Relaxed structures: R-3 CaPdF6(01-12) on P-43m Cu3TaSe4(110)

3 cells of CaPdF6(01-12) on 2 of Cu3TaSe4(110), with [01-1-1] along [001]; the film is strained by +4.7% and −1.5% in the plane and +0.1% along its normal. The learned potential PET-MAD placed the film on the substrate, for up to three pairs of terminations. DFT then relaxed up to 6 Å on each side of the interface, with the rest of the substrate held and the rest of the film rigid, and the same atoms of each slab alone.

The interface (15 Ca, 30 Cu, 90 F, 15 Pd, 40 Se and 10 Ta atoms), relaxed in r2SCAN+rVV10:
200
Lattice="5.6194 0 0 0 15.894 0 0 0 53.76" pbc="T T F"
Se 4.286 4.203 7.307
Se 4.286 12.15 7.307
Cu 3.056 6.09 7.803
Cu 3.056 14.037 7.803
Se 1.407 2.013 9.255
Cu 0.009 3.996 9.324
Ta 2.814 3.965 9.272
Se 1.407 9.96 9.255
Cu 0.009 11.943 9.324
Ta 2.814 11.912 9.272
Se 1.389 6.023 9.418
Se 1.389 13.97 9.418
Se 4.221 0.001 11.296
Cu 2.747 1.962 11.276
Se 4.204 3.929 11.287
Cu 2.856 5.931 11.345
Se 4.221 7.948 11.296
Cu 2.747 9.909 11.276
Se 4.204 11.876 11.287
Cu 2.856 13.878 11.345
Cu 0 0 13.291
Ta 2.81 0 13.291
Se 1.397 1.998 13.291
Se 1.397 5.949 13.291
Cu 0 7.947 13.291
Ta 2.81 7.947 13.291
Se 1.397 9.945 13.291
Se 1.397 13.896 13.291
Se 4.222 0 15.289
Cu 2.81 1.987 15.278
Se 4.222 3.974 15.267
Cu 2.81 5.96 15.278
Se 4.222 7.947 15.289
Cu 2.81 9.934 15.278
Se 4.222 11.921 15.267
Cu 2.81 13.907 15.278
Se 1.397 1.976 17.265
Cu 0 3.974 17.265
Ta 2.81 3.974 17.265
Se 1.397 5.971 17.265
Se 1.397 9.923 17.265
Cu 0 11.921 17.265
Ta 2.81 11.921 17.265
Se 1.397 13.918 17.265
Se 4.222 0 19.24
Se 4.222 7.947 19.24
Cu 2.81 1.987 19.251
Se 4.222 3.974 19.262
Cu 2.81 5.96 19.251
Cu 2.81 9.934 19.251
Se 4.222 11.921 19.262
Cu 2.81 13.907 19.251
Cu 0 0 21.238
Ta 2.81 0 21.238
Se 1.397 1.998 21.238
Se 1.397 5.949 21.238
Cu 0 7.947 21.238
Ta 2.81 7.947 21.238
Se 1.397 9.945 21.238
Se 1.397 13.896 21.238
Cu 2.869 9.937 23.134
Se 4.313 11.901 23.061
Se 4.209 0.038 23.238
Se 4.23 7.931 23.225
Cu 2.901 13.874 23.164
Cu 2.682 1.978 23.31
Cu 2.762 5.967 23.271
Se 4.018 3.974 23.446
Cu 0.12 11.887 25.031
Se 1.487 9.91 25.084
Ta 2.933 11.833 25.1
Se 1.525 13.863 25.139
Se 1.244 2.229 25.161
Cu 5.546 4.203 25.222
Se 1.353 6.224 25.185
Ta 2.701 4.23 25.64
Cu 2.885 6.746 26.945
Se 4.393 11.772 27.018
Cu 2.912 13.57 27.061
Se 4.483 5.066 27.157
F 1.833 3.803 27.469
F 2.105 8.38 27.582
F 1.97 14.777 28.172
F 3.667 2.429 29.119
F 1.013 1.746 29.305
F 3.713 7.612 29.354
Pd 2.099 8.656 29.548
F 3.138 10.279 29.481
F 0.98 12.586 29.48
F 3.59 13.23 29.532
Pd 2.033 3.373 29.58
F 1.066 7.034 29.572
F 0.474 9.701 29.608
F 3.022 5.011 29.894
F 0.362 4.263 29.959
Pd 1.955 14.149 30.024
Ca 4.801 1.034 30.389
Ca 4.855 11.412 30.384
F 0.291 15.045 30.374
Ca 4.883 6.062 30.509
F 2.915 15.708 30.583
F 2.171 8.782 31.505
F 2.26 3.087 31.597
F 5.001 2.605 31.938
F 4.941 7.846 31.893
F 4.921 13.097 31.881
F 2.066 13.537 31.851
F 4.23 5.434 32.725
F 4.216 10.75 32.692
F 4.296 0.189 32.821
F 1.196 6.094 32.81
F 1.153 11.324 32.845
F 1.238 0.858 32.94
Ca 2.424 4.268 33.509
Pd 5.25 1.69 33.593
Pd 5.235 6.966 33.567
Ca 2.429 9.585 33.582
Pd 5.227 12.254 33.562
Ca 2.441 14.902 33.59
F 3.596 2.441 34.183
F 0.551 3.232 34.213
F 3.596 7.739 34.183
F 0.551 8.53 34.213
F 3.596 13.037 34.183
F 0.551 13.829 34.213
F 5.56 0.83 35.272
F 5.56 6.128 35.272
F 5.56 11.426 35.272
F 2.726 5.172 35.66
F 2.726 10.47 35.66
F 2.726 15.768 35.66
F 2.119 2.768 36.721
F 4.689 3.558 36.748
F 2.119 8.066 36.721
F 4.689 8.856 36.748
F 2.119 13.364 36.721
F 4.689 14.154 36.748
Ca 0.229 1.673 37.349
Ca 0.229 6.971 37.349
Ca 0.229 12.269 37.349
Pd 3.039 4.325 37.351
Pd 3.039 9.623 37.351
Pd 3.039 14.921 37.351
F 3.961 0.584 37.981
F 1.387 5.09 37.952
F 3.961 5.881 37.981
F 1.387 10.388 37.952
F 3.961 11.18 37.981
F 1.387 15.686 37.952
F 3.35 3.479 39.041
F 3.35 8.777 39.041
F 3.35 14.075 39.041
F 0.516 2.523 39.429
F 0.516 7.821 39.429
F 0.516 13.119 39.429
F 5.529 0.119 40.49
F 2.479 0.909 40.517
F 5.529 5.417 40.49
F 2.479 6.207 40.517
F 5.529 10.715 40.49
F 2.479 11.505 40.517
Pd 0.83 1.676 41.119
Ca 3.64 4.322 41.118
Pd 0.83 6.974 41.119
Ca 3.64 9.62 41.118
Pd 0.83 12.273 41.119
Ca 3.64 14.918 41.118
F 4.799 2.443 41.725
F 4.799 7.741 41.725
F 4.799 13.039 41.725
F 1.772 3.215 41.761
F 1.772 8.513 41.761
F 1.772 13.811 41.761
F 1.129 0.804 42.799
F 1.129 6.102 42.799
F 1.129 11.4 42.799
F 3.934 5.146 43.213
F 3.934 10.444 43.213
F 3.934 15.742 43.213
F 3.286 2.762 44.343
F 0.28 3.519 44.319
F 3.286 8.06 44.343
F 0.28 8.817 44.319
F 3.286 13.358 44.343
F 0.28 14.115 44.319
Ca 1.421 1.619 44.821
Ca 1.421 6.917 44.821
Ca 1.421 12.215 44.821
Pd 4.26 4.299 44.936
Pd 4.26 9.597 44.936
Pd 4.26 14.895 44.936
F 5.227 0.548 45.534
F 2.614 5.102 45.543
F 5.227 5.846 45.534
F 2.614 10.4 45.543
F 5.227 11.144 45.534
F 2.614 15.698 45.543
F 4.576 3.429 46.572
F 4.576 8.727 46.572
F 4.576 14.025 46.572

The strained slab of R-3 CaPdF6(01-12) alone (15 Ca, 90 F and 15 Pd atoms), relaxed in r2SCAN+rVV10:
120
Lattice="5.6194 0 0 0 15.894 0 0 0 32" pbc="T T F"
F 2.015 5.301 6.834
F 1.567 10.647 6.765
F 0.896 0.166 7.088
F 3.225 14.331 7.548
F 0.871 2.957 7.715
F 0.651 8.294 7.761
F 3.275 8.889 7.951
F 0.658 13.534 7.994
F 3.527 3.449 8.063
Pd 1.644 9.79 8.428
Ca 4.845 1.647 8.48
Pd 1.898 4.388 8.47
Ca 4.547 7.103 8.514
Pd 1.704 15.059 8.489
Ca 4.347 12.561 8.58
F 2.79 0.682 8.931
F 0.264 5.322 8.851
F 0.001 10.681 8.887
F 2.643 11.272 9.115
F 2.894 5.816 9.264
F 0.201 15.715 9.469
F 2.444 14.109 10.013
F 1.852 3.492 10.194
F 1.802 8.92 10.167
F 4.854 2.48 10.562
F 4.827 7.823 10.587
F 4.953 13.162 10.604
F 4.253 10.728 11.631
F 4.242 0.114 11.666
F 1.235 0.909 11.71
F 4.269 5.401 11.666
F 1.214 6.213 11.665
F 1.23 11.521 11.685
Ca 2.366 4.308 12.224
Ca 2.369 9.598 12.227
Ca 2.372 14.895 12.236
Pd 5.183 1.668 12.267
Pd 5.182 6.967 12.267
Pd 5.191 12.267 12.272
F 3.533 2.433 12.857
F 0.488 3.224 12.887
F 3.533 7.731 12.857
F 0.488 8.522 12.887
F 3.533 13.028 12.857
F 0.488 13.82 12.887
F 5.497 0.821 13.946
F 5.497 6.119 13.946
F 5.497 11.417 13.946
F 2.663 5.163 14.334
F 2.663 10.461 14.334
F 2.663 15.759 14.334
F 2.055 2.76 15.395
F 4.625 3.549 15.422
F 2.055 8.058 15.395
F 4.625 8.848 15.422
F 2.055 13.356 15.395
F 4.625 14.146 15.422
Ca 0.166 1.665 16.023
Pd 2.976 4.317 16.024
Ca 0.166 6.963 16.023
Pd 2.976 9.615 16.024
Ca 0.166 12.261 16.023
Pd 2.976 14.913 16.024
F 1.324 5.082 16.626
F 1.324 10.38 16.626
F 1.324 15.678 16.626
F 3.898 0.575 16.655
F 3.898 5.873 16.655
F 3.898 11.171 16.655
F 3.287 3.47 17.714
F 3.287 8.768 17.714
F 3.287 14.066 17.714
F 0.453 2.514 18.103
F 0.453 7.812 18.103
F 0.453 13.11 18.103
F 5.466 0.111 19.163
F 2.416 0.9 19.19
F 5.466 5.409 19.163
F 2.416 6.199 19.19
F 5.466 10.707 19.163
F 2.416 11.496 19.19
Pd 0.766 1.668 19.793
Ca 3.577 4.314 19.791
Pd 0.766 6.966 19.793
Ca 3.577 9.612 19.791
Pd 0.766 12.264 19.793
Ca 3.577 14.91 19.791
F 4.736 2.435 20.399
F 1.709 3.206 20.435
F 4.736 7.733 20.399
F 1.709 8.504 20.435
F 4.736 13.031 20.399
F 1.709 13.802 20.435
F 1.066 0.795 21.473
F 1.066 6.093 21.473
F 1.066 11.391 21.473
F 3.871 5.137 21.887
F 3.871 10.435 21.887
F 3.871 15.733 21.887
F 3.223 2.753 23.017
F 0.217 3.511 22.992
F 3.223 8.051 23.017
F 0.217 8.809 22.992
F 3.223 13.349 23.017
F 0.217 14.107 22.992
Ca 1.357 1.61 23.494
Ca 1.357 6.908 23.494
Ca 1.357 12.206 23.494
Pd 4.197 4.291 23.61
Pd 4.197 9.589 23.61
Pd 4.197 14.887 23.61
F 5.164 0.539 24.208
F 2.551 5.094 24.216
F 5.164 5.837 24.208
F 2.551 10.392 24.216
F 5.164 11.135 24.208
F 2.551 15.69 24.216
F 4.513 3.421 25.245
F 4.513 8.719 25.245
F 4.513 14.017 25.245
